Relaxed structures from a DFT study of these cases:
- a 2-atom Sb cluster on bare monoclinic HfO2(-111)
- a single Sb adatom on bare monoclinic HfO2(-111)
- a 3-atom Sb cluster on bare monoclinic HfO2(-111)
- a 4-atom Sb cluster on bare monoclinic HfO2(-111)
- a 5-atom Sb cluster on bare monoclinic HfO2(-111)
- a 6-atom Sb cluster on bare monoclinic HfO2(-111)

They can include metastable forms and reference structures, such as a clean host or a free molecule. Learned potentials proposed many of the starting structures, and made any amorphous part.

A slab (Hf36O72Sb6), relaxed in r2SCAN+rVV10 with the first 36 atoms held:
114
Lattice="11.8704 0 0 -4.9449 11.0328 0 0 0 27.3" pbc="T T F"
O 7.924 3.174 2
O 2.319 6.852 2
O -3.286 10.529 2
O 10.59 0.416 2.448
O 4.985 4.093 2.448
O -0.62 7.771 2.448
O 4.385 0.5 2.553
O -1.22 4.177 2.553
O 5.045 7.855 2.553
O 8.164 0.628 2.949
Hf 9.442 2.306 2.904
O 2.559 4.306 2.949
Hf 3.837 5.984 2.904
O -3.046 7.983 2.949
Hf -1.768 9.662 2.904
O 1.771 1.988 3.136
O 8.036 5.665 3.136
O 2.431 9.343 3.136
Hf 3.79 2.556 3.16
Hf -1.815 6.234 3.16
Hf 4.451 9.911 3.16
Hf 6.25 0.095 3.445
Hf 0.579 0.316 3.425
Hf 0.645 3.772 3.445
Hf 6.844 3.994 3.425
Hf 6.91 7.45 3.445
Hf 1.239 7.671 3.425
O 5.826 2.098 3.943
O 0.221 5.776 3.943
O 6.486 9.454 3.943
O -0.571 2.208 4.154
O 5.695 5.886 4.154
O 0.09 9.564 4.154
O 8.513 3.06 4.492
O 2.908 6.738 4.492
O -2.697 10.416 4.492
O 3.738 2.9 5.123
O -1.865 6.574 5.131
O 4.395 10.26 5.134
O 6.636 0.163 5.501
O 1.029 3.863 5.496
O 7.299 7.537 5.499
O 0.226 0.265 5.734
O 6.492 3.947 5.737
O 0.898 7.626 5.73
Hf 5.501 2.025 6.042
Hf -0.123 5.701 6.032
Hf 6.141 9.388 6.031
O 4.223 0.424 6.206
O -1.394 4.112 6.203
O 4.876 7.784 6.172
Hf -0.287 2.253 6.281
Hf 5.985 5.921 6.279
Hf 0.366 9.598 6.276
Hf 8.528 3.519 6.516
Hf 2.945 7.207 6.477
Hf -2.675 10.896 6.489
O 9.654 1.672 6.588
O 4.044 5.354 6.598
O -1.575 9.029 6.56
Hf 2.768 3.75 6.733
Hf -2.837 7.436 6.739
Hf 8.369 0.109 6.759
O 1.751 1.838 7.041
O 8.035 5.512 7.051
O 2.427 9.19 7.059
O 7.229 1.918 7.259
O 1.623 5.61 7.272
O -3.989 9.282 7.28
O 4.47 2.852 7.619
O -1.072 6.584 7.641
O 5.164 10.226 7.645
O -0.248 2.77 8.282
O 6.045 6.479 8.272
O 0.408 10.032 8.312
O 3.227 7.272 8.609
O -2.347 10.911 8.601
O 8.839 3.56 8.653
O 2.438 3.699 8.829
O -3.156 7.373 8.83
O 8.017 0.004 8.858
Hf 2.158 9.09 9.239
Hf 1.382 1.812 9.334
Hf 7.694 5.444 9.315
Hf 2.008 5.691 9.325
Hf -3.591 9.356 9.336
O 6.415 3.825 9.355
Hf 7.631 2.024 9.452
O 0.249 0.109 9.574
Hf 4.466 3.235 9.588
Hf -1.118 6.925 9.608
Hf 5.153 10.574 9.611
O 0.916 7.496 9.678
O 5.668 1.457 9.759
O 0.107 5.174 9.837
Hf -0.592 10.881 9.817
Hf -1.197 3.491 9.899
Hf 5.109 7.136 9.885
O 6.393 8.823 9.909
O 9.644 1.517 10.09
O 3.874 5.305 10.209
O 3.245 1.673 10.274
O -2.306 5.411 10.284
O -1.716 8.994 10.253
O 3.927 9.021 10.33
O 0.346 2.621 10.78
O 6.598 6.212 10.776
O 1.045 9.967 10.8
Sb 8.028 3.025 12.273
Sb 1.064 10.038 12.827
Sb 4.067 1.033 13.27
Sb 5.487 3.526 13.347
Sb 8.283 0.557 13.551
Sb 6.104 1.479 15.262

A slab (Hf36O72Sb6), relaxed in r2SCAN+rVV10 with the first 36 atoms held:
114
Lattice="11.8704 0 0 -4.9449 11.0328 0 0 0 27.3" pbc="T T F"
O 7.924 3.174 2
O 2.319 6.852 2
O -3.286 10.529 2
O 10.59 0.416 2.448
O 4.985 4.093 2.448
O -0.62 7.771 2.448
O 4.385 0.5 2.553
O -1.22 4.177 2.553
O 5.045 7.855 2.553
O 8.164 0.628 2.949
Hf 9.442 2.306 2.904
O 2.559 4.306 2.949
Hf 3.837 5.984 2.904
O -3.046 7.983 2.949
Hf -1.768 9.662 2.904
O 1.771 1.988 3.136
O 8.036 5.665 3.136
O 2.431 9.343 3.136
Hf 3.79 2.556 3.16
Hf -1.815 6.234 3.16
Hf 4.451 9.911 3.16
Hf 6.25 0.095 3.445
Hf 0.579 0.316 3.425
Hf 0.645 3.772 3.445
Hf 6.844 3.994 3.425
Hf 6.91 7.45 3.445
Hf 1.239 7.671 3.425
O 5.826 2.098 3.943
O 0.221 5.776 3.943
O 6.486 9.454 3.943
O -0.571 2.208 4.154
O 5.695 5.886 4.154
O 0.09 9.564 4.154
O 8.513 3.06 4.492
O 2.908 6.738 4.492
O -2.697 10.416 4.492
O 3.731 2.891 5.126
O -1.867 6.567 5.135
O 4.392 10.258 5.134
O 6.634 0.161 5.5
O 1.03 3.862 5.496
O 7.302 7.531 5.5
O 0.226 0.262 5.734
O 6.491 3.948 5.732
O 0.894 7.624 5.731
Hf 5.496 2.027 6.045
Hf -0.125 5.697 6.034
Hf 6.14 9.384 6.031
O 4.223 0.421 6.234
O -1.397 4.109 6.206
O 4.875 7.785 6.184
Hf -0.285 2.251 6.271
Hf 5.984 5.922 6.28
Hf 0.367 9.597 6.282
Hf 8.524 3.515 6.518
Hf 2.939 7.207 6.478
O -1.578 9.023 6.549
Hf -2.675 10.882 6.491
O 9.656 1.674 6.576
O 4.038 5.364 6.578
Hf 2.772 3.758 6.739
Hf -2.836 7.429 6.746
Hf 8.367 0.112 6.756
O 1.762 1.834 7.039
O 8.034 5.507 7.059
O 2.426 9.197 7.06
O 7.226 1.92 7.252
O 1.617 5.609 7.279
O -3.995 9.271 7.287
O 4.491 2.902 7.614
O -1.069 6.585 7.649
O 5.162 10.232 7.637
O -0.239 2.769 8.269
O 6.023 6.436 8.283
O 0.374 9.957 8.335
O 3.213 7.274 8.607
O -2.352 10.893 8.603
O 8.822 3.548 8.665
O 2.437 3.691 8.836
O -3.162 7.355 8.84
O 8.01 0 8.855
Hf 2.141 9.085 9.246
Hf 1.389 1.788 9.303
Hf 7.685 5.438 9.332
Hf 2.005 5.693 9.332
Hf -3.596 9.343 9.342
Hf 7.617 2.003 9.463
O 6.433 3.801 9.489
O 0.243 0.101 9.584
O 5.625 1.429 9.647
Hf 4.463 3.217 9.603
Hf -1.127 6.902 9.624
Hf 5.147 10.572 9.601
O 0.907 7.492 9.722
O 0.102 5.161 9.825
Hf -0.591 10.852 9.841
Hf -1.185 3.47 9.877
Hf 5.097 7.134 9.893
O 6.38 8.822 9.884
O 9.644 1.529 10.082
O 3.867 5.317 10.204
O -1.721 8.965 10.25
O 3.234 1.649 10.271
O -2.32 5.371 10.316
O 3.92 9.03 10.33
O 0.362 2.61 10.761
O 6.597 6.234 10.779
O 1.078 10.036 10.828
Sb 7.627 2.216 12.478
Sb 1.818 10.603 12.677
Sb 2.951 2.283 13.099
Sb 5.388 3.772 13.205
Sb -0.752 10.859 13.85
Sb 4.527 2.192 15.425

A slab (Hf36O72Sb6), relaxed in r2SCAN+rVV10 with the first 36 atoms held:
114
Lattice="11.8704 0 0 -4.9449 11.0328 0 0 0 27.3" pbc="T T F"
O 7.924 3.174 2
O 2.319 6.852 2
O -3.286 10.529 2
O 10.59 0.416 2.448
O 4.985 4.093 2.448
O -0.62 7.771 2.448
O 4.385 0.5 2.553
O -1.22 4.177 2.553
O 5.045 7.855 2.553
O 8.164 0.628 2.949
Hf 9.442 2.306 2.904
O 2.559 4.306 2.949
Hf 3.837 5.984 2.904
O -3.046 7.983 2.949
Hf -1.768 9.662 2.904
O 1.771 1.988 3.136
O 8.036 5.665 3.136
O 2.431 9.343 3.136
Hf 3.79 2.556 3.16
Hf -1.815 6.234 3.16
Hf 4.451 9.911 3.16
Hf 6.25 0.095 3.445
Hf 0.579 0.316 3.425
Hf 0.645 3.772 3.445
Hf 6.844 3.994 3.425
Hf 6.91 7.45 3.445
Hf 1.239 7.671 3.425
O 5.826 2.098 3.943
O 0.221 5.776 3.943
O 6.486 9.454 3.943
O -0.571 2.208 4.154
O 5.695 5.886 4.154
O 0.09 9.564 4.154
O 8.513 3.06 4.492
O 2.908 6.738 4.492
O -2.697 10.416 4.492
O 3.737 2.888 5.13
O -1.871 6.588 5.13
O 4.392 10.258 5.122
O 6.645 0.178 5.501
O 1.039 3.856 5.5
O 7.29 7.521 5.503
O 0.232 0.281 5.727
O 6.495 3.951 5.729
O 0.893 7.621 5.74
Hf 5.494 2.009 6.023
Hf -0.129 5.711 6.023
Hf 6.147 9.394 6.061
O 4.213 0.429 6.184
O -1.393 4.111 6.162
O 4.874 7.777 6.214
Hf -0.287 2.245 6.276
Hf 5.97 5.93 6.291
Hf 0.384 9.61 6.286
Hf 8.539 3.541 6.462
Hf 2.936 7.213 6.502
Hf -2.678 10.865 6.494
O 9.653 1.694 6.601
O 4.026 5.345 6.561
O -1.546 9.025 6.576
Hf 2.776 3.759 6.733
Hf 8.405 0.068 6.758
Hf -2.85 7.476 6.751
O 8.025 5.526 7.045
O 1.771 1.828 7.063
O 2.425 9.185 7.069
O -3.97 9.285 7.247
O 7.232 1.945 7.272
O 1.603 5.598 7.289
O 4.534 2.879 7.626
O -1.115 6.532 7.637
O 5.138 10.224 7.616
O -0.209 2.826 8.283
O 5.98 6.332 8.336
O 0.418 10.145 8.285
O 8.845 3.625 8.582
O 3.28 7.177 8.645
O -2.353 10.921 8.621
O 2.459 3.689 8.828
O -3.202 7.372 8.847
O 8.052 0.053 8.859
Hf 1.482 1.71 9.241
Hf 7.734 5.44 9.219
O 0.159 0.176 9.292
Hf 7.61 2.03 9.316
Hf 1.977 5.666 9.322
Hf 2.049 9.168 9.329
O 0.893 7.461 9.517
Hf -3.576 9.411 9.454
Hf 4.517 3.18 9.592
Hf -1.125 6.908 9.589
O 6.522 3.82 9.654
O 6.34 8.822 9.704
Hf 5.128 10.66 9.698
Hf -1.232 3.505 9.821
O 5.729 1.476 9.852
O 0.123 5.141 9.932
Hf 5.04 7.307 9.878
Hf -0.544 10.811 9.919
O -1.562 8.866 10.051
O 9.48 1.738 10.199
O 3.906 9.066 10.218
O 3.302 1.7 10.259
O 3.891 5.216 10.302
O -2.339 5.342 10.302
O 0.346 2.534 10.802
O 6.692 6.309 10.803
O 1.006 9.948 10.783
Sb -3.197 10.292 12.357
Sb 3.824 4.807 12.45
Sb 0.552 1.791 12.748
Sb 5.841 10.586 12.681
Sb 6.489 5.864 12.777
Sb 4.263 7.461 13.166

A slab (Hf36O72Sb6), relaxed in r2SCAN+rVV10 with the first 36 atoms held:
114
Lattice="11.8704 0 0 -4.9449 11.0328 0 0 0 27.3" pbc="T T F"
O 7.924 3.174 2
O 2.319 6.852 2
O -3.286 10.529 2
O 10.59 0.416 2.448
O 4.985 4.093 2.448
O -0.62 7.771 2.448
O 4.385 0.5 2.553
O -1.22 4.177 2.553
O 5.045 7.855 2.553
O 8.164 0.628 2.949
Hf 9.442 2.306 2.904
O 2.559 4.306 2.949
Hf 3.837 5.984 2.904
O -3.046 7.983 2.949
Hf -1.768 9.662 2.904
O 1.771 1.988 3.136
O 8.036 5.665 3.136
O 2.431 9.343 3.136
Hf 3.79 2.556 3.16
Hf -1.815 6.234 3.16
Hf 4.451 9.911 3.16
Hf 6.25 0.095 3.445
Hf 0.579 0.316 3.425
Hf 0.645 3.772 3.445
Hf 6.844 3.994 3.425
Hf 6.91 7.45 3.445
Hf 1.239 7.671 3.425
O 5.826 2.098 3.943
O 0.221 5.776 3.943
O 6.486 9.454 3.943
O -0.571 2.208 4.154
O 5.695 5.886 4.154
O 0.09 9.564 4.154
O 8.513 3.06 4.492
O 2.908 6.738 4.492
O -2.697 10.416 4.492
O 3.738 2.917 5.137
O -1.866 6.583 5.12
O 4.402 10.255 5.13
O 6.64 0.187 5.497
O 1.04 3.849 5.499
O 7.295 7.536 5.496
O 0.234 0.271 5.735
O 6.495 3.949 5.734
O 0.88 7.621 5.733
Hf 5.474 2.037 6.039
Hf -0.103 5.696 6.038
Hf 6.145 9.378 6.032
O 4.208 0.436 6.161
O -1.387 4.101 6.169
O 4.869 7.788 6.198
Hf -0.277 2.246 6.275
Hf 5.969 5.93 6.282
Hf 0.38 9.604 6.272
Hf 8.55 3.526 6.474
Hf 2.914 7.204 6.502
Hf -2.667 10.908 6.5
O 9.649 1.671 6.58
O 4.05 5.358 6.593
O -1.555 9.032 6.602
Hf 8.371 0.08 6.736
Hf -2.829 7.449 6.717
Hf 2.769 3.774 6.779
O 8.03 5.509 7.038
O 2.426 9.194 7.03
O 1.77 1.849 7.063
O 7.229 1.929 7.274
O 1.627 5.6 7.265
O -3.988 9.281 7.271
O -1.149 6.505 7.613
O 5.184 10.238 7.646
O 4.514 2.878 7.662
O -0.251 2.741 8.283
O 6.061 6.46 8.298
O 0.439 10.191 8.253
O 8.855 3.592 8.599
O 3.253 7.27 8.638
O -2.377 10.924 8.61
O 8.045 0.015 8.823
O -3.17 7.364 8.816
O 2.424 3.707 8.884
Hf 7.764 5.412 9.212
Hf 1.434 1.794 9.341
Hf 7.623 2.007 9.323
O 0.813 7.524 9.29
Hf 2.064 9.154 9.31
Hf -3.597 9.364 9.32
Hf 2.036 5.719 9.431
O 0.229 0.125 9.623
O 6.53 3.814 9.586
Hf -1.133 6.928 9.569
Hf 5.141 10.6 9.61
Hf 4.491 3.239 9.656
O 0.082 5.192 9.828
Hf 5.013 7.19 9.841
O 5.742 1.481 9.889
Hf -1.16 3.496 9.873
O 6.376 8.825 9.884
Hf -0.52 10.844 9.86
O 4.069 5.269 10.024
O 9.491 1.619 10.21
O -1.731 8.965 10.203
O 3.277 1.657 10.307
O -2.354 5.364 10.316
O 3.942 9.069 10.29
O 0.355 2.628 10.782
O 6.675 6.264 10.797
O 0.972 9.904 10.756
Sb 1.963 6.501 12.369
Sb 6.585 5.841 12.773
Sb 5.299 3.326 12.979
Sb 2.461 3.864 13.218
Sb 4.328 7.438 13.577
Sb 4.291 4.957 15.13

A slab (Hf36O72Sb6), relaxed in PBEsol with the first 36 atoms held:
114
Lattice="11.8704 0 0 -4.9449 11.0328 0 0 0 27.3" pbc="T T F"
O 7.924 3.174 2
O 2.319 6.852 2
O -3.286 10.529 2
O 10.59 0.416 2.448
O 4.985 4.093 2.448
O -0.62 7.771 2.448
O 4.385 0.5 2.553
O -1.22 4.177 2.553
O 5.045 7.855 2.553
O 8.164 0.628 2.949
Hf 9.442 2.306 2.904
O 2.559 4.306 2.949
Hf 3.837 5.984 2.904
O -3.046 7.983 2.949
Hf -1.768 9.662 2.904
O 1.771 1.988 3.136
O 8.036 5.665 3.136
O 2.431 9.343 3.136
Hf 3.79 2.556 3.16
Hf -1.815 6.234 3.16
Hf 4.451 9.911 3.16
Hf 6.25 0.095 3.445
Hf 0.579 0.316 3.425
Hf 0.645 3.772 3.445
Hf 6.844 3.994 3.425
Hf 6.91 7.45 3.445
Hf 1.239 7.671 3.425
O 5.826 2.098 3.943
O 0.221 5.776 3.943
O 6.486 9.454 3.943
O -0.571 2.208 4.154
O 5.695 5.886 4.154
O 0.09 9.564 4.154
O 8.513 3.06 4.492
O 2.908 6.738 4.492
O -2.697 10.416 4.492
O 3.734 2.882 5.13
O -1.875 6.579 5.129
O 4.391 10.251 5.123
O 6.642 0.179 5.498
O 1.035 3.855 5.5
O 7.287 7.522 5.503
O 0.232 0.278 5.722
O 6.495 3.948 5.725
O 0.893 7.618 5.736
Hf 5.489 2.004 6.017
Hf -0.132 5.705 6.016
Hf 6.144 9.388 6.054
O 4.211 0.425 6.189
O -1.395 4.106 6.17
O 4.871 7.774 6.217
Hf -0.286 2.244 6.275
Hf 5.97 5.929 6.291
Hf 0.384 9.61 6.285
Hf 8.532 3.535 6.463
Hf 2.929 7.21 6.502
Hf -2.684 10.862 6.493
O 9.65 1.692 6.595
O 4.024 5.345 6.56
O -1.549 9.024 6.567
Hf 2.774 3.759 6.737
Hf 8.402 0.068 6.758
Hf -2.85 7.476 6.754
O 8.019 5.521 7.046
O 1.764 1.826 7.066
O 2.418 9.184 7.067
O -3.971 9.282 7.247
O 7.23 1.938 7.268
O 1.602 5.595 7.286
O 4.532 2.882 7.619
O -1.114 6.538 7.627
O 5.141 10.227 7.612
O -0.215 2.809 8.285
O 5.972 6.324 8.336
O 0.406 10.127 8.288
O 8.837 3.615 8.584
O 3.27 7.182 8.647
O -2.352 10.918 8.615
O 2.455 3.684 8.827
O -3.206 7.365 8.842
O 8.045 0.043 8.853
Hf 1.478 1.699 9.248
Hf 7.728 5.43 9.218
O 0.159 0.162 9.299
Hf 7.606 2.022 9.312
Hf 1.974 5.664 9.319
Hf 2.036 9.159 9.328
Hf -3.575 9.41 9.448
O 0.886 7.451 9.532
Hf 4.514 3.178 9.585
Hf -1.133 6.895 9.579
O 6.519 3.809 9.661
O 6.337 8.814 9.695
Hf 5.121 10.649 9.682
O 5.723 1.469 9.848
Hf -1.236 3.495 9.817
O 0.115 5.132 9.92
Hf 5.037 7.302 9.879
Hf -0.558 10.807 9.923
O -1.573 8.853 10.051
O 9.475 1.72 10.198
O 3.902 9.065 10.225
O 3.305 1.702 10.255
O 3.878 5.217 10.299
O -2.341 5.334 10.293
O 0.335 2.534 10.802
O 6.688 6.3 10.797
O 0.995 9.941 10.783
Sb -3.107 10.338 12.319
Sb 3.801 4.855 12.463
Sb 5.924 10.508 12.64
Sb 0.553 1.772 12.752
Sb 6.467 5.865 12.789
Sb 4.285 7.512 13.158

A slab (Hf36O72Sb6), relaxed in rev-vdW-DF2 with the first 36 atoms held:
114
Lattice="11.8704 0 0 -4.9449 11.0328 0 0 0 27.3" pbc="T T F"
O 7.924 3.174 2
O 2.319 6.852 2
O -3.286 10.529 2
O 10.59 0.416 2.448
O 4.985 4.093 2.448
O -0.62 7.771 2.448
O 4.385 0.5 2.553
O -1.22 4.177 2.553
O 5.045 7.855 2.553
O 8.164 0.628 2.949
Hf 9.442 2.306 2.904
O 2.559 4.306 2.949
Hf 3.837 5.984 2.904
O -3.046 7.983 2.949
Hf -1.768 9.662 2.904
O 1.771 1.988 3.136
O 8.036 5.665 3.136
O 2.431 9.343 3.136
Hf 3.79 2.556 3.16
Hf -1.815 6.234 3.16
Hf 4.451 9.911 3.16
Hf 6.25 0.095 3.445
Hf 0.579 0.316 3.425
Hf 0.645 3.772 3.445
Hf 6.844 3.994 3.425
Hf 6.91 7.45 3.445
Hf 1.239 7.671 3.425
O 5.826 2.098 3.943
O 0.221 5.776 3.943
O 6.486 9.454 3.943
O -0.571 2.208 4.154
O 5.695 5.886 4.154
O 0.09 9.564 4.154
O 8.513 3.06 4.492
O 2.908 6.738 4.492
O -2.697 10.416 4.492
O 3.732 2.886 5.145
O -1.877 6.586 5.145
O 4.387 10.258 5.137
O 6.648 0.18 5.514
O 1.041 3.858 5.513
O 7.293 7.522 5.516
O 0.229 0.277 5.744
O 6.492 3.946 5.747
O 0.89 7.619 5.757
Hf 5.491 2.007 6.04
Hf -0.132 5.71 6.038
Hf 6.144 9.391 6.077
O 4.208 0.426 6.209
O -1.398 4.107 6.182
O 4.869 7.772 6.229
Hf -0.285 2.247 6.297
Hf 5.972 5.93 6.31
Hf 0.386 9.613 6.31
Hf 8.531 3.531 6.484
Hf 2.927 7.205 6.521
Hf -2.687 10.856 6.515
O 9.651 1.688 6.621
O 4.024 5.34 6.58
O -1.548 9.02 6.597
Hf 8.404 0.058 6.79
Hf 2.774 3.751 6.763
Hf -2.853 7.469 6.784
O 1.763 1.823 7.095
O 8.02 5.52 7.076
O 2.419 9.181 7.1
O 7.224 1.933 7.31
O 1.596 5.59 7.324
O -3.979 9.278 7.285
O 4.534 2.871 7.665
O -1.112 6.525 7.675
O 5.141 10.213 7.655
O -0.222 2.813 8.325
O 0.406 10.133 8.33
O 5.97 6.326 8.374
O 8.843 3.617 8.62
O 3.278 7.178 8.678
O -2.354 10.917 8.662
O 8.05 0.037 8.907
O 2.455 3.68 8.871
O -3.206 7.364 8.892
Hf 1.475 1.704 9.293
Hf 7.728 5.432 9.27
O 0.149 0.165 9.361
Hf 7.605 2.022 9.366
Hf 1.976 5.661 9.369
Hf 2.042 9.159 9.382
Hf -3.58 9.405 9.512
Hf 4.507 3.181 9.644
Hf -1.133 6.894 9.641
O 0.887 7.453 9.581
O 6.514 3.814 9.716
O 6.333 8.809 9.768
Hf 5.116 10.64 9.757
O 5.721 1.468 9.914
Hf -1.235 3.491 9.883
Hf 5.033 7.281 9.935
O 0.12 5.13 9.994
Hf -0.554 10.806 9.98
O -1.571 8.855 10.125
O 3.291 1.699 10.335
O 9.466 1.726 10.274
O 3.893 9.042 10.31
O 3.872 5.221 10.372
O -2.349 5.329 10.373
O 0.347 2.529 10.866
O 6.688 6.297 10.866
O 1.002 9.939 10.851
Sb -3.191 10.254 12.435
Sb 3.818 4.814 12.584
Sb 0.562 1.777 12.844
Sb 5.824 10.569 12.753
Sb 6.519 5.845 12.875
Sb 4.301 7.471 13.316

A slab (Hf36O72Sb6), relaxed in PBEsol with the first 36 atoms held:
114
Lattice="11.8704 0 0 -4.9449 11.0328 0 0 0 27.3" pbc="T T F"
O 7.924 3.174 2
O 2.319 6.852 2
O -3.286 10.529 2
O 10.59 0.416 2.448
O 4.985 4.093 2.448
O -0.62 7.771 2.448
O 4.385 0.5 2.553
O -1.22 4.177 2.553
O 5.045 7.855 2.553
O 8.164 0.628 2.949
Hf 9.442 2.306 2.904
O 2.559 4.306 2.949
Hf 3.837 5.984 2.904
O -3.046 7.983 2.949
Hf -1.768 9.662 2.904
O 1.771 1.988 3.136
O 8.036 5.665 3.136
O 2.431 9.343 3.136
Hf 3.79 2.556 3.16
Hf -1.815 6.234 3.16
Hf 4.451 9.911 3.16
Hf 6.25 0.095 3.445
Hf 0.579 0.316 3.425
Hf 0.645 3.772 3.445
Hf 6.844 3.994 3.425
Hf 6.91 7.45 3.445
Hf 1.239 7.671 3.425
O 5.826 2.098 3.943
O 0.221 5.776 3.943
O 6.486 9.454 3.943
O -0.571 2.208 4.154
O 5.695 5.886 4.154
O 0.09 9.564 4.154
O 8.513 3.06 4.492
O 2.908 6.738 4.492
O -2.697 10.416 4.492
O 3.735 2.91 5.137
O -1.869 6.577 5.12
O 4.4 10.25 5.129
O 6.637 0.187 5.495
O 1.037 3.848 5.497
O 7.292 7.535 5.495
O 0.234 0.268 5.731
O 6.497 3.947 5.73
O 0.881 7.618 5.728
Hf 5.47 2.032 6.033
Hf -0.106 5.69 6.031
Hf 6.141 9.372 6.026
O 4.205 0.432 6.165
O -1.391 4.098 6.17
O 4.866 7.784 6.201
Hf -0.276 2.246 6.271
Hf 5.969 5.931 6.283
Hf 0.382 9.604 6.268
Hf 8.543 3.522 6.475
Hf 2.908 7.198 6.502
Hf -2.673 10.902 6.498
O 9.648 1.671 6.577
O 4.048 5.357 6.587
O -1.556 9.031 6.597
Hf 8.371 0.081 6.738
Hf -2.829 7.449 6.72
Hf 2.769 3.774 6.781
O 8.024 5.508 7.042
O 2.422 9.191 7.03
O 1.764 1.846 7.062
O 7.228 1.923 7.272
O 1.625 5.595 7.261
O -3.989 9.277 7.267
O -1.148 6.506 7.608
O 5.182 10.24 7.637
O 4.514 2.88 7.656
O -0.25 2.744 8.279
O 6.053 6.454 8.303
O 0.437 10.185 8.25
O 8.847 3.588 8.6
O 3.25 7.268 8.638
O -2.384 10.922 8.609
O 8.042 0.007 8.821
O -3.173 7.358 8.815
O 2.421 3.701 8.88
Hf 7.758 5.405 9.214
Hf 1.431 1.786 9.333
Hf 7.622 2.003 9.319
O 0.811 7.514 9.29
Hf 2.061 9.144 9.306
Hf -3.599 9.36 9.315
Hf 2.038 5.715 9.428
O 0.225 0.119 9.623
O 6.527 3.804 9.597
Hf -1.137 6.921 9.563
Hf 5.137 10.593 9.599
Hf 4.486 3.233 9.652
O 0.083 5.189 9.842
O 5.74 1.476 9.894
Hf -1.16 3.49 9.868
Hf 5.01 7.184 9.851
O 6.372 8.823 9.879
Hf -0.521 10.837 9.854
O 4.062 5.262 10.024
O 9.49 1.612 10.2
O -1.733 8.958 10.193
O 3.276 1.651 10.298
O -2.351 5.358 10.304
O 3.94 9.065 10.286
O 0.352 2.619 10.778
O 6.675 6.258 10.798
O 0.964 9.893 10.752
Sb 1.937 6.517 12.342
Sb 6.535 5.797 12.782
Sb 5.223 3.302 12.959
Sb 2.405 3.879 13.189
Sb 4.3 7.431 13.55
Sb 4.246 4.959 15.094

A slab (Hf36O72Sb6), relaxed in rev-vdW-DF2 with the first 36 atoms held:
114
Lattice="11.8704 0 0 -4.9449 11.0328 0 0 0 27.3" pbc="T T F"
O 7.924 3.174 2
O 2.319 6.852 2
O -3.286 10.529 2
O 10.59 0.416 2.448
O 4.985 4.093 2.448
O -0.62 7.771 2.448
O 4.385 0.5 2.553
O -1.22 4.177 2.553
O 5.045 7.855 2.553
O 8.164 0.628 2.949
Hf 9.442 2.306 2.904
O 2.559 4.306 2.949
Hf 3.837 5.984 2.904
O -3.046 7.983 2.949
Hf -1.768 9.662 2.904
O 1.771 1.988 3.136
O 8.036 5.665 3.136
O 2.431 9.343 3.136
Hf 3.79 2.556 3.16
Hf -1.815 6.234 3.16
Hf 4.451 9.911 3.16
Hf 6.25 0.095 3.445
Hf 0.579 0.316 3.425
Hf 0.645 3.772 3.445
Hf 6.844 3.994 3.425
Hf 6.91 7.45 3.445
Hf 1.239 7.671 3.425
O 5.826 2.098 3.943
O 0.221 5.776 3.943
O 6.486 9.454 3.943
O -0.571 2.208 4.154
O 5.695 5.886 4.154
O 0.09 9.564 4.154
O 8.513 3.06 4.492
O 2.908 6.738 4.492
O -2.697 10.416 4.492
O -1.871 6.581 5.135
O 4.397 10.254 5.144
O 3.732 2.915 5.152
O 6.642 0.189 5.51
O 1.042 3.85 5.512
O 7.297 7.538 5.508
O 0.231 0.267 5.753
O 6.493 3.945 5.751
O 0.877 7.618 5.751
Hf 6.142 9.376 6.047
Hf 5.47 2.035 6.054
Hf -0.106 5.693 6.053
O 4.202 0.432 6.181
O -1.393 4.097 6.188
O 4.863 7.784 6.217
Hf -0.276 2.248 6.297
Hf 5.971 5.932 6.305
Hf 0.382 9.606 6.294
Hf 8.541 3.518 6.495
Hf 2.907 7.194 6.523
Hf -2.675 10.898 6.521
O 9.647 1.666 6.6
O 4.048 5.352 6.614
O -1.556 9.027 6.623
Hf -2.831 7.44 6.748
Hf 8.37 0.073 6.767
Hf 2.767 3.766 6.811
O 1.764 1.844 7.092
O 8.024 5.505 7.069
O 2.422 9.189 7.06
O 7.22 1.919 7.311
O 1.618 5.591 7.302
O -3.996 9.272 7.308
O 4.515 2.867 7.7
O -1.148 6.494 7.651
O 5.186 10.228 7.684
O -0.26 2.733 8.325
O 6.048 6.451 8.339
O 0.429 10.182 8.296
O 8.852 3.587 8.634
O -2.378 10.92 8.646
O 3.255 7.266 8.676
O 8.042 0.004 8.866
O 2.42 3.697 8.929
O -3.173 7.355 8.86
Hf 7.755 5.405 9.263
O 0.805 7.515 9.34
Hf 1.428 1.786 9.39
Hf 7.618 2 9.372
Hf 2.06 9.145 9.359
Hf -3.602 9.358 9.37
Hf 2.034 5.713 9.485
O 6.521 3.805 9.644
Hf -1.142 6.915 9.621
O 0.222 0.118 9.681
Hf 4.483 3.227 9.709
Hf 5.133 10.59 9.662
Hf -1.169 3.483 9.932
O 0.078 5.182 9.895
Hf 5.008 7.178 9.906
O 6.373 8.817 9.945
Hf -0.528 10.831 9.92
O 5.739 1.47 9.96
O 4.059 5.259 10.099
O 9.479 1.612 10.279
O -1.742 8.957 10.272
O 3.268 1.643 10.378
O -2.363 5.351 10.384
O 3.933 9.06 10.362
O 0.354 2.617 10.847
O 0.97 9.887 10.822
O 6.677 6.255 10.859
Sb 1.933 6.504 12.432
Sb 6.575 5.826 12.867
Sb 5.281 3.29 13.061
Sb 2.422 3.844 13.292
Sb 4.309 7.455 13.656
Sb 4.262 4.952 15.223
